Relaxed structures from a DFT study of an N vacancy near the interface of Al2O3 on GaN(0001)

They can include metastable forms and reference structures, such as a clean host or a free molecule. Learned potentials proposed many of the starting structures, and made any amorphous part.

A periodic cell (Al104Ga150H8N149O158, charge +1), relaxed in HSE06:
569
Lattice="11.037 11.47 0 -11.92 11.47 0 -0.3313 -0.3754 23.6772" pbc="T T T"
N -3.618 5.5 0.046
N 0.793 10.087 0.048
N -4.059 16.97 0.046
N 0.352 21.56 0.04
N 2.524 4.009 0.084
N -0.523 4.789 0.132
N -3.179 13.929 0.117
N 8.3 13.929 0.118
N 2.083 15.477 0.077
N -0.966 16.257 0.124
N 0.336 1.69 0.199
N 4.746 6.269 0.178
N -4.516 8.557 0.155
N 6.962 8.557 0.156
N -7.575 9.367 0.187
N 3.903 9.365 0.193
N -5.381 11.644 0.237
N 6.097 11.645 0.238
N -0.106 13.159 0.197
N 4.305 17.738 0.172
N 1.683 7.065 0.271
N -1.431 7.834 0.302
N -2.324 10.891 0.284
N 9.156 10.892 0.282
N 1.241 18.535 0.256
N -1.875 19.304 0.292
Ga -8.934 10.628 0.741
Ga 2.545 10.633 0.739
Ga -6.761 12.955 0.672
Ga 4.717 12.958 0.672
Ga -9.761 13.664 0.7
Ga 1.716 13.669 0.7
Ga -4.565 15.21 0.672
Ga 6.91 15.21 0.672
Ga -7.607 15.939 0.748
Ga 3.867 15.942 0.749
Ga -1.004 3.009 0.77
Ga 1.225 5.243 0.798
Ga -1.906 6.004 0.8
Ga -4.926 6.753 0.77
Ga 3.483 7.577 0.814
Ga 0.341 8.361 0.834
Ga -5.813 9.83 0.826
Ga 5.671 9.831 0.824
Ga -0.515 11.341 0.797
Ga -1.445 14.483 0.77
Ga 0.782 16.715 0.799
Ga -2.342 17.475 0.8
Ga -5.361 18.223 0.77
Ga 3.038 19.046 0.818
Ga -0.1 19.829 0.833
Ga -0.954 22.808 0.797
Ga -2.798 9.088 0.883
Ga 8.687 9.086 0.881
Ga -3.621 12.204 0.851
Ga 7.86 12.202 0.851
N 2.112 2.208 2.675
N -0.974 2.979 2.725
N 4.307 4.492 2.715
N -4.949 6.79 2.732
N 6.528 6.79 2.734
N -8.939 10.627 2.708
N 2.54 10.627 2.709
N -0.524 11.374 2.742
N 10.954 11.379 2.741
N -6.735 12.915 2.666
N 4.743 12.915 2.665
N 1.67 13.675 2.673
N -1.418 14.445 2.723
N -4.524 15.202 2.676
N 6.954 15.202 2.676
N 3.864 15.964 2.713
N 0.785 16.736 2.743
N 1.23 5.274 2.767
N -1.867 6.017 2.755
N 3.434 7.566 2.774
N 0.36 8.327 2.794
N -2.753 9.092 2.809
N 8.722 9.094 2.806
N -5.83 9.857 2.764
N 5.646 9.857 2.764
N -3.631 12.164 2.779
N 7.847 12.165 2.779
N -2.308 17.488 2.753
N 2.994 19.037 2.756
N -0.089 19.804 2.769
Ga -8.487 12.407 3.34
Ga 2.991 12.415 3.339
Ga -6.276 14.684 3.329
Ga 5.196 14.69 3.33
Ga 0.353 1.698 3.357
Ga 2.556 3.973 3.356
Ga -0.546 4.752 3.382
Ga -3.644 5.5 3.357
Ga 4.77 6.268 3.351
Ga 1.679 7.048 3.366
Ga -1.429 7.801 3.384
Ga -4.524 8.57 3.402
Ga 6.959 8.572 3.401
Ga -7.611 9.36 3.37
Ga 3.871 9.372 3.365
Ga 0.799 10.125 3.397
Ga -2.3 10.888 3.397
Ga 9.18 10.886 3.397
Ga -5.412 11.657 3.366
Ga 6.067 11.661 3.364
Ga -0.087 13.173 3.356
Ga -3.192 13.957 3.369
Ga 8.283 13.958 3.367
Ga 2.106 15.451 3.359
Ga -0.978 16.223 3.385
Ga -4.078 16.97 3.357
Ga 4.318 17.747 3.356
Ga 1.23 18.517 3.392
Ga -1.861 19.276 3.388
Ga 0.354 21.584 3.401
N 0.349 1.698 5.317
N -2.735 2.476 5.325
N 2.539 4.001 5.317
N -0.526 4.766 5.339
N -3.627 5.518 5.311
N 4.738 6.291 5.307
N -1.397 7.799 5.338
N -4.505 8.586 5.346
N 6.962 8.587 5.344
N 3.849 9.347 5.319
N -7.61 9.359 5.322
N 0.793 10.092 5.343
N -2.29 10.879 5.345
N 9.184 10.883 5.345
N 6.072 11.65 5.315
N -5.401 11.652 5.316
N -8.497 12.414 5.302
N 2.982 12.405 5.301
N -0.091 13.158 5.316
N -3.179 13.94 5.326
N -6.278 14.696 5.292
N 5.201 14.695 5.292
N 2.097 15.454 5.319
N -0.979 16.218 5.34
N -4.079 16.988 5.31
N 4.318 17.761 5.311
N 1.222 18.513 5.341
N -1.859 19.278 5.339
N 0.343 21.578 5.345
Ga 4.321 4.494 5.93
Ga 3.439 7.57 5.947
Ga -6.732 12.917 5.948
Ga 4.744 12.921 5.947
Ga 3.872 15.971 5.925
Ga -0.087 -0.085 5.992
Ga 2.102 2.195 5.978
Ga -0.97 2.957 5.981
Ga 1.219 5.23 5.999
Ga -1.876 6.021 5.972
Ga -4.951 6.795 5.95
Ga 6.533 6.799 5.951
Ga -8.047 7.568 5.951
Ga 0.322 8.346 5.999
Ga -2.736 9.097 5.976
Ga 8.747 9.092 5.973
Ga -5.843 9.87 5.958
Ga 5.639 9.869 5.958
Ga -8.934 10.63 5.974
Ga 2.547 10.639 5.979
Ga -0.534 11.392 5.996
Ga -3.632 12.153 5.962
Ga 7.847 12.152 5.96
Ga 1.663 13.675 5.975
Ga -1.41 14.433 5.978
Ga -4.512 15.207 5.951
Ga 6.962 15.209 5.951
Ga 0.782 16.732 5.987
Ga -2.31 17.494 5.964
Ga -0.097 19.791 5.986
N 2.096 2.205 7.933
N -0.957 2.956 7.937
N -4.065 3.741 7.898
N 4.313 4.511 7.867
N 1.22 5.271 7.944
N -1.872 6.021 7.915
N -4.937 6.814 7.893
N 6.535 6.815 7.89
N -8.053 7.575 7.9
N 3.411 7.569 7.879
N 0.355 8.305 7.928
N -2.709 9.089 7.921
N -5.845 9.882 7.903
N 5.627 9.879 7.9
N -8.946 10.631 7.921
N 2.532 10.63 7.92
N -11.994 11.378 7.947
N -0.513 11.372 7.947
N -3.625 12.139 7.913
N 7.851 12.141 7.911
N -6.745 12.921 7.893
N 4.733 12.921 7.892
N 1.655 13.67 7.934
N -1.4 14.421 7.938
N -4.506 15.211 7.898
N 3.87 15.982 7.868
N -2.315 17.491 7.914
N -0.095 19.784 7.939
N -3.157 20.561 7.921
N 0.774 16.731 7.957
Ga -2.743 2.454 8.538
Ga 2.578 3.975 8.546
Ga -6.712 6.3 8.489
Ga 4.77 6.295 8.486
Ga -4.502 8.616 8.514
Ga 6.979 8.618 8.514
Ga -7.615 9.364 8.538
Ga 3.862 9.37 8.536
Ga -3.181 13.924 8.538
Ga -6.282 14.702 8.504
Ga 5.191 14.707 8.503
Ga 2.128 15.451 8.543
Ga 0.348 1.669 8.632
Ga -0.582 4.748 8.582
Ga -3.641 5.527 8.559
Ga 1.677 7.055 8.589
Ga -1.42 7.784 8.587
Ga -10.688 10.083 8.613
Ga 0.794 10.091 8.616
Ga -2.285 10.881 8.579
Ga 9.195 10.88 8.576
Ga -5.408 11.672 8.554
Ga 6.07 11.674 8.551
Ga -8.496 12.401 8.584
Ga 2.982 12.408 8.585
Ga -0.092 13.142 8.631
Ga -1.016 16.219 8.578
Ga -4.077 16.998 8.556
Ga 1.235 18.527 8.574
Ga -1.854 19.258 8.583
N -6.695 6.32 10.41
N 4.78 6.324 10.404
N -4.487 8.669 10.444
N 6.989 8.67 10.442
N -6.289 14.729 10.426
N 5.19 14.727 10.426
N -2.736 2.46 10.471
N 2.599 3.982 10.499
N -0.6 4.747 10.548
N -3.662 5.535 10.517
N -1.404 7.755 10.534
N -7.625 9.378 10.477
N 3.851 9.374 10.47
N -2.258 10.887 10.522
N 9.219 10.888 10.522
N -5.433 11.721 10.5
N 6.047 11.719 10.495
N -8.522 12.4 10.536
N 2.957 12.397 10.536
N -3.179 13.929 10.472
N 2.158 15.448 10.502
N -4.108 17.006 10.516
N -1.85 19.225 10.536
N 0.346 1.639 10.624
N 1.699 7.03 10.556
N -10.674 10.02 10.576
N 0.804 10.016 10.573
N -0.095 13.106 10.625
N -1.045 16.216 10.55
N 1.258 18.5 10.557
Ga -4.088 3.72 11.049
Ga 1.223 5.217 11.011
Ga -4.528 15.192 11.049
Ga 0.781 16.689 11.004
Ga -1.005 2.93 11.144
Ga 4.379 4.559 11.071
Ga -4.966 6.873 11.068
Ga 6.514 6.875 11.068
Ga -7.987 7.588 11.082
Ga 3.493 7.59 11.086
Ga -2.705 9.112 11.091
Ga 8.776 9.111 11.089
Ga -5.847 9.925 11.06
Ga 5.633 9.925 11.058
Ga -1.446 14.402 11.143
Ga 3.935 16.028 11.071
Ga 2.123 2.216 11.204
Ga -8.939 10.615 11.209
Ga 2.54 10.616 11.208
Ga -3.639 12.147 11.166
Ga 7.841 12.145 11.165
Ga -6.772 12.995 11.165
Ga 4.709 12.993 11.162
Ga 1.682 13.687 11.205
Ga -1.945 6.023 11.274
Ga 0.339 8.238 11.258
Ga -11.986 11.27 11.296
Ga -0.509 11.272 11.296
Ga -2.386 17.494 11.271
Ga -0.101 19.707 11.252
H -3.595 12.107 12.705
H 7.878 12.112 12.704
O 1.093 5.037 12.837
O -4.884 7.393 12.829
O 6.59 7.399 12.828
O 0.652 16.505 12.835
O -7.587 7.509 12.881
O 3.888 7.512 12.882
O -2.393 8.961 12.916
O -6.145 9.996 12.874
O 5.326 10.001 12.87
O -7.126 13.417 12.933
O 4.363 13.399 12.934
O -4.606 14.844 12.87
O 6.873 14.843 12.87
O 4.318 16.242 12.919
O -7.156 16.252 12.915
O -2.838 20.438 12.918
O 1.838 2.468 13.04
O 1.397 13.934 13.043
O -1.086 3.012 13.077
O -2.439 6.139 13.131
O -0.239 10.707 13.089
O -8.918 10.84 13.093
O 2.557 10.836 13.09
O -1.528 14.478 13.077
O -2.886 17.611 13.13
O -0.682 22.184 13.092
O 0.231 7.853 13.159
O -0.212 19.326 13.16
Al -3.329 7.677 13.663
Al -6.319 14.779 13.743
Al 5.158 14.771 13.743
Al -3.772 19.151 13.661
Al 0.507 3.595 13.79
Al -6.175 8.384 13.803
Al 5.301 8.392 13.804
Al 0.065 15.065 13.788
Al -2.76 2.907 13.886
Al 4.036 6.079 13.914
Al 0.839 6.382 13.945
Al -7.31 10.889 13.939
Al 4.165 10.902 13.938
Al -3.2 14.377 13.885
Al 3.593 17.546 13.912
Al 0.396 17.851 13.94
Al -0.904 9.207 14.07
Al -1.344 20.68 14.067
Al -10.345 11.14 14.312
Al 1.132 11.134 14.311
Al -9.081 13.873 14.526
Al 2.391 13.868 14.532
O -3.266 12.804 14.747
O 8.216 12.804 14.748
O -0.287 5.237 14.829
O 2.435 6.202 14.754
O -4.505 8.623 14.848
O 6.973 8.628 14.847
O -0.731 16.707 14.826
O 1.992 17.671 14.754
Al -2.139 5.741 14.914
Al -2.583 17.213 14.912
O -7.219 9.42 14.974
O 4.258 9.429 14.971
O -6.39 11.944 15.004
O 5.092 11.944 15.01
O 3.679 15.047 15.001
O -7.8 15.061 14.998
O -6.388 6.865 15.053
O 5.088 6.873 15.054
O -1.835 7.627 15.101
O -2.279 19.098 15.101
O 0.422 0.785 15.182
O -2.506 4.026 15.179
O 0.707 9.618 15.233
O -2.033 10.251 15.21
O 9.45 10.254 15.212
O -8.878 12.222 15.22
O -0.022 12.249 15.18
O 2.604 12.213 15.216
O -5.265 14.45 15.22
O 6.218 14.449 15.219
O -2.95 15.497 15.177
O 0.269 21.096 15.233
O 1.354 3.147 15.353
Al -1.775 11.977 15.368
Al 9.707 11.98 15.37
O 0.907 14.613 15.356
Al -4.898 12.644 15.582
Al 6.584 12.644 15.585
O -3.947 5.948 15.664
O -4.393 17.418 15.661
Al -3.511 9.642 15.933
Al 7.971 9.643 15.933
Al -4.974 7.327 16.12
Al 6.506 7.331 16.12
Al -4.016 4.225 16.287
Al -4.458 15.696 16.286
Al 2.43 6.496 16.502
O -4.22 11.095 16.546
O 7.262 11.095 16.548
Al -7.42 12.312 16.495
Al 4.062 12.312 16.498
Al 1.983 17.962 16.504
Al 0.628 1.986 16.638
Al -0.152 5.08 16.632
Al 0.182 13.448 16.638
Al -0.6 16.541 16.629
Al -7.407 9.159 16.662
Al 4.075 9.163 16.658
Al -7.578 15.429 16.727
Al 3.902 15.425 16.729
O -1.148 1.467 16.834
O -8.89 8.217 16.842
O 2.595 8.22 16.841
O -1.593 12.926 16.834
O 0.75 6.523 16.875
Al 0.972 9.076 16.887
O 0.307 17.976 16.885
Al 0.532 20.559 16.887
O -1.743 5.829 16.964
Al -1.865 7.611 17.022
O -2.189 17.297 16.959
Al -2.305 19.08 17.021
O -3.509 8.281 17.079
O 7.97 8.282 17.078
O -5.771 12.904 17.197
O 5.711 12.905 17.2
O -6.151 8.054 17.35
O -8.104 13.836 17.287
O 3.374 13.832 17.291
O 3.225 5.215 17.413
O 5.329 8.058 17.35
O -0.716 8.9 17.439
O -6.002 15.988 17.369
O 5.479 15.985 17.369
O 2.788 16.683 17.411
O -1.155 20.369 17.437
O 0.013 3.576 17.513
O -7.502 10.755 17.459
O 3.978 10.755 17.462
O -0.442 15.035 17.51
O -2.972 3.825 17.772
O -3.416 15.293 17.771
Al -1.928 2.458 18.028
Al -2.366 13.929 18.026
Al -4.774 11.831 18.066
Al 6.705 11.829 18.068
O -10.414 12.876 18.131
O 1.062 12.868 18.126
O 1.545 9.847 18.473
O -9.931 9.853 18.473
Al -2.417 5.36 18.7
O -3.426 12.649 18.75
Al -2.86 16.829 18.698
O 8.053 12.649 18.751
O -1.784 7.217 19.005
Al -8.629 13.793 18.972
Al 2.853 13.792 18.976
O -2.227 18.686 19
Al -6.411 7.683 19.065
Al 5.067 7.684 19.064
Al -1.206 9.311 19.117
Al -1.647 20.782 19.116
O -5.573 10.795 19.247
O 5.906 10.795 19.249
Al -10.391 11.45 19.206
Al 1.087 11.446 19.204
Al -6.033 16.11 19.194
Al 5.447 16.11 19.195
O -0.634 11.026 19.314
O -1.076 22.498 19.31
Al 0.307 3.472 19.383
O 2.134 3.682 19.367
Al 2.926 5.325 19.377
O -6.832 6.015 19.419
O 4.644 6.016 19.421
O -7.738 8.816 19.426
O 3.739 8.815 19.432
O -2.795 10.12 19.378
O 8.683 10.121 19.375
Al -7.391 10.655 19.356
Al 4.088 10.654 19.358
Al -0.135 14.941 19.383
O 1.692 15.149 19.359
Al 2.484 16.793 19.374
O -0.925 2.205 19.5
O -0.777 4.961 19.464
O 1.665 6.646 19.459
O -1.366 13.673 19.5
O -1.218 16.43 19.455
O 1.226 18.116 19.458
O -8.53 12.075 19.603
O 2.946 12.071 19.603
O -3.946 5.202 19.71
Al 1.935 8.448 19.654
Al -2.063 11.976 19.683
Al 9.416 11.976 19.684
O 4.364 14.748 19.677
O -7.118 14.75 19.677
O -4.39 16.672 19.708
Al 1.494 19.919 19.651
Al -0.205 6.669 19.823
Al -0.645 18.138 19.816
O -4.99 8.103 19.947
O 6.485 8.104 19.948
Al -4.37 9.693 19.874
Al 7.11 9.692 19.874
O 0.105 8.505 20.088
O -0.335 19.974 20.082
O -10.343 11.189 21.138
O 1.136 11.184 21.141
O 0.533 3.625 21.318
O 3.043 5.143 21.31
O -7.506 10.624 21.324
O 3.972 10.623 21.328
O 0.091 15.096 21.312
O 2.604 16.608 21.304
O -2.605 12.104 21.416
O 8.875 12.104 21.416
O -5.191 13.572 21.356
O 6.289 13.573 21.357
O 2.032 8.647 21.477
O -9.445 8.653 21.47
O -6.119 16.248 21.544
O 5.361 16.248 21.541
O -2.518 3.861 21.596
O -0.698 6.322 21.568
O -4.24 9.759 21.643
O 7.239 9.759 21.643
O -8.517 13.757 21.558
O 2.961 13.755 21.552
Al -6.685 14.419 21.555
Al 4.794 14.42 21.556
O -2.961 15.331 21.591
Al -4.321 16.601 21.65
O -1.143 17.79 21.558
Al -3.88 5.131 21.651
O -3.461 6.922 21.735
Al -8.759 11.927 21.673
Al 2.719 11.927 21.673
O -3.905 18.391 21.731
O -1.893 20.733 21.75
O -6.653 7.645 21.75
O 4.825 7.644 21.756
O -1.451 9.263 21.758
Al 0.472 9.592 21.767
Al 0.032 21.064 21.766
Al 2.234 3.646 21.86
Al -0.873 4.522 21.916
Al -4.852 8.07 21.892
Al 6.628 8.07 21.892
Al -3.577 13.609 21.906
Al 7.902 13.608 21.907
Al 1.792 15.115 21.86
Al -1.315 15.992 21.914
Al 4.476 5.899 21.988
Al -7.82 9.006 22.006
Al 3.658 9.005 22.008
Al 4.033 17.369 21.986
Al -1.854 7.528 22.149
Al -2.717 10.479 22.139
Al 8.764 10.478 22.139
Al -2.295 18.997 22.143
H -0.018 1.294 22.857
H 1.346 6.718 22.93
H -5.676 11.237 22.896
H 5.803 11.238 22.896
H -0.46 12.765 22.855
H 0.906 18.187 22.915
N -8.829 11.984 23.654
N 2.65 11.984 23.654
N -6.662 14.338 23.659
N 4.816 14.338 23.657
